Fr2Tl2I3Br (Pm)

Fr2Tl2I3Br was built from FrTlBr2 (R-3m; itself a constructed crystal) by replacing 75% of the Br by I in an ordered pattern.

The geometry is from r2SCAN (our DFT code, 500 eV cutoff) under symmetry constraints. Values from the hybrid HSE06 (VASP) and PBEsol (our DFT code) follow a separate relaxation.

Computing times, on virtual CPUs of a shared AMD EPYC server
Method | k-points | One run
r2SCAN (our DFT code) | 5×3×3 | 2.1 min on 1 CPU
PBEsol (our DFT code) | 5×3×3 | 67 s on 1 CPU
HSE06 (VASP) | 3×2×2 | not given
One run is the wall time to compute the 8-atom cell from scratch, at fixed geometry with those k-points, plus any analysis of its bands, orbitals and charges, which differs between methods. Semilocal runs correct the energies, forces and stresses of HSE06 (VASP) for a coarse k-mesh, and a single run's time leaves them out.

Spin-orbit coupling is left out of the properties listed below, though the crystal holds I and Tl. The formation energy's elemental references include the Br2 molecule and the I2 molecule. The HSE06 k-mesh is coarse, which can put its gap about 0.05 eV off.

data_Fr2Tl2I3Br
_symmetry_space_group_name_H-M 'Pm'
_symmetry_Int_Tables_number 6
_cell_length_a 9.011
_cell_length_b 5.204
_cell_length_c 9.086
_cell_angle_alpha 90
_cell_angle_beta 109.3
_cell_angle_gamma 90
loop_
_atom_site_label
_atom_site_fract_x
_atom_site_fract_y
_atom_site_fract_z
I1 0.7586 0 0.2819
I2 0.2644 0.5 0.285
I3 0.2369 0 0.7149
Br1 0.7441 0.5 0.7251
Tl1 0.9915 0.5 0.5051
Tl2 0.5107 0 0.5093
Fr1 0.9891 0 0.9881
Fr2 0.5047 0.5 0.9905

Property | Method and value
Band gap (eV) | r2SCAN gives 3.31, HSE06 gives 3.76, PBEsol gives 2.72
Formation energy (eV/atom) | r2SCAN gives −1.381, HSE06 gives −1.272, PBEsol gives −1.203
Volume per atom (Å³) | r2SCAN gives 50.27, HSE06 gives 51.14, PBEsol gives 47.12
Bulk modulus (GPa) | PBEsol gives 14

In r2SCAN the gap is indirect; the valence edge is mainly I p; the conduction edge is mainly Tl p.

At 0 K, r2SCAN finds a vibration that is very soft or unstable. Its r2SCAN energy of mixing from FrTlBr2 and FrTlI2 in the R-3m structure is +5 meV/atom.